Relaxed structures: amorphous La53Zr40Te7 oxide

A learned potential made each cell by melting and quenching, and DFT then relaxed it at 0 K.

A cell of the glass, with its volume free (La20O64Te2Zr15), relaxed in r2SCAN+rVV10:
101
Lattice="11.578 0 0 0 11.578 0 0 0 11.578" pbc="T T T"
O 7.792 5.766 0.3
Zr 6.27 9.782 0.311
O 10.442 7.148 0.521
O 3.836 6.098 0.578
O 5.998 3.819 0.757
Zr 8.45 7.517 0.811
O 0.639 1.663 0.943
La 3.113 8.35 0.896
La 5.236 1.467 1.131
O 3.178 3.199 1.137
O 11.317 4.488 1.115
O 8.581 3.441 1.172
O 7.063 11.468 1.234
O 9.666 0.653 1.61
O 6.711 8.246 1.642
La 11.533 10.659 1.679
O 4.794 9.917 1.789
O 9.471 9.385 1.908
O 1.348 6.662 2.079
Zr 2.042 2.037 2.334
Te 7 4.135 2.306
Zr 10.95 6.148 2.265
La 10.426 2.767 2.503
La 3.227 5.188 2.631
O 8.892 6.859 2.827
O 1.747 9.563 2.819
O 6.829 2.294 2.885
O 3.73 1.147 3.062
O 3.743 7.569 3.229
O 5.247 4.266 3.347
La 8.047 0.156 3.385
Zr 5.664 8.567 3.416
O 1.445 3.499 3.479
O 0.748 0.737 3.584
O 10.415 4.801 3.779
O 11.214 7.746 3.791
Zr 9.262 8.68 3.846
Zr 1.618 7.788 3.856
O 7.392 9.577 4.097
O 9.576 1.698 4.466
O 10.214 10.418 4.495
La 2.741 10.877 4.58
O 6.121 7.048 4.68
La 5.244 2.434 4.884
O 2.118 5.967 4.896
O 4.675 9.56 4.917
La 8.289 5.769 5.085
Zr 11.146 0.494 5.231
O 6.848 0.898 5.335
La 0.596 4.272 5.602
O 1.974 8.647 5.634
O 9.327 7.713 5.684
O 3.913 0.753 6.008
O 6.947 3.867 5.968
La 4.075 7.275 5.954
O 0.981 11.146 6.241
La 5.913 10.623 6.62
La 8.562 2.112 6.712
O 9.988 4.875 6.699
La 11.272 8.934 6.676
O 10.913 1.811 6.817
O 2.273 3.146 6.76
O 9.872 10.658 7.474
Zr 3.281 1.702 7.661
O 7.617 6.053 7.724
Zr 6.228 4.466 7.821
O 4.682 5.805 7.827
O 4.294 8.707 7.792
O 5.039 2.744 7.884
O 7.056 9.054 7.93
O 7.583 0.334 7.986
Zr 9.556 6.052 8.246
O 0.175 6.565 8.296
O 4.756 0.074 8.467
Te 2.034 6.196 8.507
O 0.763 9.689 8.645
La 11.395 0.354 8.73
O 7.527 3.062 8.708
O 9.679 8.122 8.711
Zr 8.486 9.991 8.892
O 2.049 0.823 8.971
La 5.896 7.55 9.192
La 3.042 10.085 9.203
Zr 6.238 1.327 9.282
O 1.885 4.679 9.607
O 9.607 4.812 9.835
O 6.214 4.957 9.883
O 2.277 7.438 9.879
La 11.454 8.389 10.337
O 7.13 11.073 10.306
O 10.043 1.834 10.371
O 9.89 10.634 10.445
O 4.677 1.906 10.56
O 4.731 9.124 10.718
La 0.038 3.441 10.806
Zr 7.87 4.02 10.769
La 4.111 4.32 10.81
O 7.657 8.564 10.756
O 7.297 1.969 10.99
Zr 8.751 0.568 11.4
O 1.351 9.715 11.54

A cell of the glass, with its volume free (La20O66Te3Zr15), relaxed in r2SCAN+rVV10:
104
Lattice="11.6207 0 0 0 11.6207 0 0 0 11.6207" pbc="T T T"
O 8.45 1.291 0.221
La 10.502 6.168 0.598
O 5.521 8.36 0.563
Zr 2.511 10.936 0.604
O 4.474 11.346 0.689
La 7.683 3.493 0.811
O 0.029 4.05 1.374
O 8.233 10.329 1.419
O 5.631 2.607 1.529
O 2.834 9.079 1.475
O 0.996 6.963 1.567
O 0.535 10.228 1.572
O 6.476 5.642 1.698
O 8.886 7.511 1.715
O 10.796 1.419 1.814
O 3.517 6.091 1.935
Zr 1.808 4.854 1.996
Zr 8.76 0.598 2.131
O 2.305 0.504 2.221
O 2.964 3.308 2.196
O 9.176 4.969 2.293
La 4.839 8.354 2.759
Zr 1.144 8.606 2.784
Zr 0.423 0.229 2.905
La 4.78 0.812 2.85
Zr 8.934 9.118 2.867
O 8.479 2.401 2.981
La 4.893 4.414 3.139
Zr 7.809 6.172 3.084
La 10.544 3.436 3.392
O 9.996 10.989 3.425
O 7.161 8.472 3.542
O 7.138 0.232 3.572
O 10.826 8.256 3.551
O 0.785 4.934 3.842
O 2.667 8.245 4.15
O 4.627 10.396 4.123
O 0.937 10.375 4.228
O 7.082 4.632 4.284
O 5.131 6.61 4.365
O 5.022 2.378 4.542
O 11.514 1.323 4.558
O 8.619 6.684 4.995
La 7.297 2.366 5.167
O 3.068 4.745 5.283
Zr 3.336 6.71 5.393
O 9.158 9.279 5.37
La 6.702 10.273 5.351
Zr 10.789 10.809 5.48
Te 10.232 7.602 5.585
La 2.822 10.344 5.797
O 10.649 3.746 5.87
Zr 0.906 4.822 5.89
O 1.484 6.74 6.222
La 6.639 6.092 6.386
O 11.445 9.108 6.382
O 9.714 0.575 6.551
O 6.442 0.705 6.598
La 3.867 2.833 6.633
O 1.504 3.016 6.624
O 0.769 0.037 6.684
Zr 11.361 1.948 6.652
O 6.104 3.764 6.824
O 4.955 10.042 6.838
O 4.433 6.909 6.995
O 9.59 7.376 7.529
O 6.754 8.277 7.549
O 3.522 0.612 7.661
O 0.241 5.306 7.936
O 2.625 9.13 7.863
Zr 5.439 0.068 8.237
La 0.617 7.855 8.262
Zr 4.619 8.521 8.28
Zr 8.4 8.878 8.538
O 7.212 5.472 8.637
O 11.361 1.884 8.683
O 8.397 2.932 8.687
O 7.554 10.727 8.749
La 9.554 4.945 8.771
La 1.502 0.007 8.893
O 4.285 3.355 8.874
Zr 6.365 3.547 8.871
O 10.362 9.862 9.055
La 9.073 0.816 9.233
Te 1.508 4.626 9.45
O 4.881 10.177 9.549
O 6.071 1.454 9.581
O 1.97 6.428 9.605
O 4.7 7.273 9.841
O 11.438 4.49 10.344
O 7.924 8.427 10.335
O 11.139 7.76 10.465
O 1.299 9.802 10.581
O 11.076 0.116 10.665
O 6.016 4.143 10.819
Te 10.959 9.709 10.925
O 2.193 1.034 10.959
O 8.803 5.171 10.977
La 6.667 6.51 10.967
La 4.162 2.685 11.25
O 2.325 4.437 11.332
La 6.462 10.245 11.323
La 0.137 2.257 11.428
La 3.103 7.262 11.543

A cell of the glass, with its volume free (La20O66Te3Zr15), relaxed in r2SCAN+rVV10:
104
Lattice="11.7558 0 0 0 11.7558 0 0 0 11.7558" pbc="T T T"
O 1.318 1.769 0.168
O 9.626 7.48 0.211
O 11.455 9.997 0.246
Zr 9.725 11.138 0.193
La 4.876 4.931 0.485
O 9.398 3.288 0.752
O 2.033 4.779 0.781
O 3.004 10.67 0.757
O 3.962 2.607 0.89
Zr 11.498 8.114 0.883
O 8.353 10.141 1.141
Zr 7.522 2.399 1.264
O 6.177 0.901 1.547
O 4.029 6.961 1.583
O 10.638 0.44 1.688
Zr 2.086 2.901 1.686
O 5.994 9.125 1.726
O 1.579 8.526 1.808
Zr 10.61 4.629 1.945
O 8.728 5.451 1.931
La 1.064 10.985 1.973
O 6.358 3.821 2.146
La 8.515 7.791 2.339
O 0.165 3.16 2.402
O 11.425 6.408 2.416
O 10.624 8.983 2.671
La 2.064 6.248 2.798
O 2.424 1.343 3.042
La 6.991 10.911 2.961
Zr 5.078 7.907 3.059
O 8.155 2.015 3.202
La 4.839 2.283 3.23
O 3.368 4.202 3.173
O 6.488 6.705 3.561
La 10.405 1.66 3.681
O 10.167 4.411 3.924
La 7.763 4.665 4.042
O 8.505 9.632 4.148
O 11.672 11.308 4.281
O 3.603 7.219 4.389
O 5.554 0.387 4.47
O 9.055 6.913 4.514
O 5.659 9.318 4.495
Zr 10.545 9.62 4.6
Zr 10.995 6.277 4.732
O 1.087 5.482 4.911
O 0.163 8.121 4.93
O 5.976 3.279 5.101
La 1.803 1.061 5.28
O 2.748 10.621 5.265
La 4.3 5.058 5.395
O 9.31 0.827 5.723
Zr 4.689 10.699 5.666
O 11.703 2.436 5.862
La 7.48 8.203 5.873
La 7.09 1.405 6.113
O 3.036 3.073 6.209
La 2.338 8.092 6.233
O 6.8 5.786 6.285
O 9.64 8.978 6.488
O 8.924 3.461 6.603
O 6.807 10.719 6.725
O 10.774 6.076 6.792
O 2.946 5.979 6.958
La 1.171 4.389 7.053
O 4.725 0.391 7.16
Zr 10.25 1.94 7.17
O 4.274 9.379 7.276
O 11.164 11.551 7.412
Zr 7.733 4.703 7.64
O 1.806 1.003 7.777
O 0.576 8.356 7.886
La 4.171 2.358 8.139
La 8.925 10.54 8.058
Te 1.038 11.062 8.197
O 8.605 1.161 8.308
O 6.49 3.177 8.269
Te 10.954 7.182 8.34
Zr 5.483 10.42 8.551
O 7.01 9.154 8.76
O 11.428 2.551 8.893
O 0.384 5.826 8.939
O 8.409 6.032 8.872
O 2.186 3.684 9.387
O 6.045 0.488 9.6
Zr 7.407 1.927 9.807
O 9.054 3.446 9.789
O 3.335 1.162 9.885
O 0.597 11.609 9.916
Zr 1.486 1.829 9.971
O 9.105 10.183 10.264
O 4.914 9.824 10.442
Zr 1.666 5.434 10.622
O 3.475 6.153 10.622
Te 10.453 2.763 10.867
La 7.144 8.871 11.089
O 6.688 3.281 11.238
La 8.484 5.505 11.171
O 0.995 7.268 11.241
O 11.265 4.448 11.32
O 8.436 1.1 11.414
La 4.488 0.345 11.682
O 6.626 6.635 11.665
La 3.169 8.462 11.686

A cell of the glass, with its volume free (La20O64Te2Zr15), relaxed in r2SCAN+rVV10:
101
Lattice="11.5646 0 0 0 11.5646 0 0 0 11.5646" pbc="T T T"
Zr 4.245 0.896 0.271
La 7.252 10.439 0.306
O 9.268 4.254 0.372
Zr 4.559 8.357 0.574
Zr 10.31 8.36 0.555
La 11.481 3.017 0.801
O 9.953 1.367 0.964
La 7.813 2.382 1.098
La 3.412 4.737 1.125
O 0.926 5.682 1.137
O 5.936 0.793 1.301
O 8.799 7.284 1.489
O 2.765 0.92 1.589
O 4.63 6.606 1.666
O 2.981 8.653 1.858
O 5.831 9.242 1.934
O 7.333 4.357 2.134
Zr 9.082 5.393 2.28
O 11.037 9.38 2.277
O 1.663 3.581 2.366
O 8.131 10.524 2.421
O 10.643 4.15 2.695
O 4.467 3.16 2.794
La 2.195 10.537 2.888
La 10.044 0.035 2.96
Zr 0.706 5.382 3.309
La 7.496 8.342 3.328
O 8.115 1.641 3.439
Zr 2.785 2.202 3.356
O 10.604 6.618 3.374
Zr 3.542 7.469 3.408
La 6.25 0.201 3.67
O 0.876 1.059 3.66
O 3.109 5.457 3.659
La 5.905 4.803 3.887
O 1.458 7.456 3.859
O 8.051 5.949 4.051
O 3.835 0.509 4.162
O 5.466 7.184 4.205
Zr 11.145 8.38 4.256
O 3.519 9.162 4.626
O 0.821 10.081 4.743
O 9.333 9.068 4.798
O 6.821 9.92 5.167
O 2.796 2.821 5.346
O 0.94 4.898 5.259
O 9.773 0.123 5.355
O 9.918 4.289 5.645
La 8.669 2.264 5.804
Zr 2.93 5.005 5.752
La 0.503 0.674 5.936
O 6.317 1.356 5.907
O 4.923 4.835 6.023
Te 8.89 5.889 6.039
Zr 2.042 8.92 6.105
O 7.526 4.491 6.325
O 3.044 7.043 6.265
O 0.16 8.159 6.304
La 5.352 8.238 6.254
Zr 8.476 10.305 6.349
La 4.074 1.187 6.354
O 7.186 6.914 6.916
O 2.617 10.861 6.857
O 10.75 2.133 7.274
La 11.554 4.345 7.432
O 8.431 0.401 7.645
O 2.522 4.749 7.728
Zr 6.109 5.127 7.744
O 9.153 9.086 7.746
O 1.978 1.614 7.927
O 9.621 5.665 7.992
O 6.227 9.701 7.982
O 4.917 6.71 8.248
O 2.329 8.668 8.194
O 0.053 11.03 8.339
O 5.297 3.367 8.386
La 11.225 8.494 8.629
La 6.608 1.421 8.722
O 0.806 6.489 8.748
Zr 2.898 6.733 8.74
Te 1.683 0.127 9.079
O 8.558 2.994 9.179
La 7.618 7.94 9.166
La 4.313 9.812 9.275
La 9.923 1.116 9.37
La 3.194 3.203 9.36
O 7.262 5.569 9.476
O 4.35 0.788 9.579
Zr 9.101 4.815 9.935
O 11.258 4.206 10.074
O 0.857 1.304 10.326
O 2.534 5.287 10.409
O 3.548 7.805 10.395
O 7.694 0.792 10.575
O 9.989 6.672 10.584
O 6.109 8.729 10.714
Zr 0.533 6.038 10.753
O 9.296 9.487 10.894
O 0.421 8.124 11.025
O 4.118 2.902 11.415
O 4.163 10.438 11.524

A cell of the glass, with its volume free (La18O61Te3Zr14), relaxed in r2SCAN+rVV10:
96
Lattice="11.4273 0 0 0 11.4273 0 0 0 11.4273" pbc="T T T"
O 4.076 7.218 0.015
Zr 7.291 2.482 0.06
O 8.071 9.183 0.118
O 3.288 4.685 0.217
O 2.166 9 0.336
O 0.387 4.37 0.354
O 8.849 3.955 0.484
La 1.798 6.356 0.577
O 7.298 6.613 0.774
O 7.083 0.673 0.932
La 5.262 5.371 1.059
Te 3.966 8.998 1.072
La 9.414 11.221 1.055
La 1.295 0.258 1.231
O 2.592 2.203 1.172
O 10.74 1.747 1.331
Te 7.538 8.337 1.736
O 6.396 3.312 1.871
La 10.265 5.466 1.891
O 3.527 10.714 1.974
O 9.172 7.612 2.368
O 11.13 10.517 2.457
O 0.497 7.13 2.625
O 3.259 5.766 2.847
O 8.173 10.075 2.763
La 6.195 0.001 2.962
La 3.107 2.909 3.242
O 0.662 4.699 3.38
Zr 7.168 3.729 3.641
O 1.855 0.555 3.697
O 7.106 5.939 3.672
O 9.317 4.333 3.781
La 10.609 8.944 3.851
Zr 1.852 6.462 4.038
O 4.436 1.071 4.138
O 5.026 9.651 4.134
Zr 3.191 10.414 4.125
O 7.528 1.88 4.213
O 2.088 8.638 4.404
O 5.376 3.604 4.556
Zr 11.14 3.673 4.805
O 10.716 1.741 4.856
Te 8.466 6.175 4.955
O 1.666 2.905 5.168
O 8.832 9.436 5.452
O 6.537 0.027 5.596
Zr 1.075 0.873 5.59
Zr 5.709 1.865 5.653
La 8.893 0.361 5.778
O 7.75 4.715 5.935
O 1.741 5.768 5.926
O 10.988 7.813 6.14
O 2.75 10.861 6.075
O 7.447 7.287 6.188
La 6.113 9.327 6.204
O 11.276 10.817 6.255
O 10.469 4.409 6.541
La 1.469 8.891 6.848
O 4.741 7.48 6.994
O 4.406 2.078 7.129
O 7.028 2.43 7.181
La 2.627 3.809 7.216
Zr 9.41 8.596 7.266
Zr 6.144 6.064 7.41
O 1.475 1.487 7.504
O 9.63 1.688 7.568
Zr 8.889 3.532 7.597
O 4.718 4.708 7.785
O 8.246 10.147 8.009
La 0.026 5.931 8.348
O 9.23 6.848 8.269
O 5.186 10.128 8.31
La 3.439 0.366 8.456
O 7.284 4.558 8.489
O 10.93 9.181 8.504
La 11.113 0.336 8.77
Zr 5.691 3.119 8.755
O 1.834 7.571 8.899
O 1.885 10.246 8.998
O 6.315 7.007 9.132
O 1.595 4.436 9.172
La 4.169 8.107 9.207
O 9.872 4.14 9.282
O 3.712 2.557 9.535
O 6.332 1.504 9.84
La 6.931 10.695 9.852
La 8.224 5.914 10.162
Zr 0.623 8.902 10.181
O 0.743 1.818 10.38
O 9.015 1.497 10.597
O 6.149 4.02 10.688
Zr 2.281 3.221 10.753
O 11.254 7.125 10.772
O 11.165 10.559 10.933
Zr 10.506 2.872 11.134
O 4.826 9.839 11.055

A cell of the glass, with its volume free (La20O64Te2Zr15), relaxed in r2SCAN+rVV10:
101
Lattice="11.5532 0 0 0 11.5532 0 0 0 11.5532" pbc="T T T"
O 5.792 4.233 0.279
O 8.378 6.598 0.275
O 3.874 11.513 0.316
Zr 11.005 1.707 0.478
O 0.103 8.975 0.566
O 9.981 11.354 0.622
Zr 8.003 0.391 0.694
Zr 10.364 7.161 0.724
O 1.182 2.967 0.956
La 5.016 9.523 0.967
Zr 2.391 1.141 1.238
O 10.45 4.943 1.232
O 6.79 1.847 1.322
O 0.765 6.834 1.649
O 5.397 6.909 1.566
O 3.036 8.437 1.551
O 7.118 10.479 1.725
Zr 1.166 4.906 1.827
O 0.574 0.585 2.017
O 9.987 2.334 2.179
O 3.59 2.413 2.207
O 7.857 4.543 2.335
La 5.482 3.799 2.398
O 9.7 7.507 2.573
La 1.294 9.719 2.624
La 7.457 6.972 2.783
O 2.948 11.505 2.896
Zr 9.719 4.154 3.124
O 2.731 5.045 3.086
La 3.835 7.082 3.505
O 0.058 4.88 3.624
O 5.235 9.275 3.561
La 6.704 11.334 3.894
La 10.854 0.843 4.135
O 5.532 1.838 4.056
O 5.861 5.69 4.106
Zr 3.377 1.508 4.174
O 11.438 9.662 4.414
O 2.581 8.946 4.576
O 8.772 11.473 4.582
O 8.952 5.44 4.748
La 10.641 7.314 4.677
O 1.447 1.987 4.763
O 9.838 2.926 4.88
O 8.477 8.209 5.049
La 5.981 3.699 5.441
La 1.571 4.291 5.406
Zr 4.348 9.735 5.382
O 3.708 3.194 5.484
O 3.63 0.116 5.671
O 4.942 7.672 5.883
O 2.524 6.434 6.041
O 6.187 10.266 6.057
O 11.073 0.001 6.435
Zr 9.489 4.146 6.427
La 7.221 6.947 6.392
La 1.166 9.904 6.518
La 9.013 10.182 6.488
O 11.156 5.136 6.573
O 10.883 8.324 6.894
O 7.595 4.661 7.05
O 5.092 5.52 7.184
Te 3.78 7.046 7.279
O 3.488 9.114 7.272
O 5.753 2.607 7.384
La 3.595 1.841 7.534
O 7.708 0.023 7.888
O 9.465 2.605 7.86
La 0.054 1.567 8.124
O 7.542 8.532 8.112
O 1.907 0.068 8.209
O 1.812 3.304 8.192
Te 11.273 7.13 8.51
Zr 6.081 4.22 8.583
O 9.437 6.703 8.595
La 5.964 10.2 8.597
Zr 8.423 1.351 9.132
O 4.5 0.382 9.156
O 0.314 8.92 9.245
O 10.117 0.106 9.339
O 4.316 3.93 9.538
O 7.139 2.906 9.732
O 6.851 5.804 9.697
Zr 7.922 7.612 9.967
Zr 2.778 11.152 10.016
Zr 1.923 3.588 10.242
O 0.082 2.718 10.254
O 3.399 9.3 10.301
O 7.058 0.162 10.52
O 11.345 6.575 10.472
O 6.171 8.423 10.569
O 2.836 1.898 10.691
Zr 10.818 10.21 10.674
O 9.397 8.76 10.782
La 5.258 1.906 10.951
O 9.133 1.991 11.131
La 4.896 6.145 11.069
O 1 11.519 11.057
La 1.84 7.726 11.177
O 2.402 5.285 11.398
La 8.263 4.216 11.541
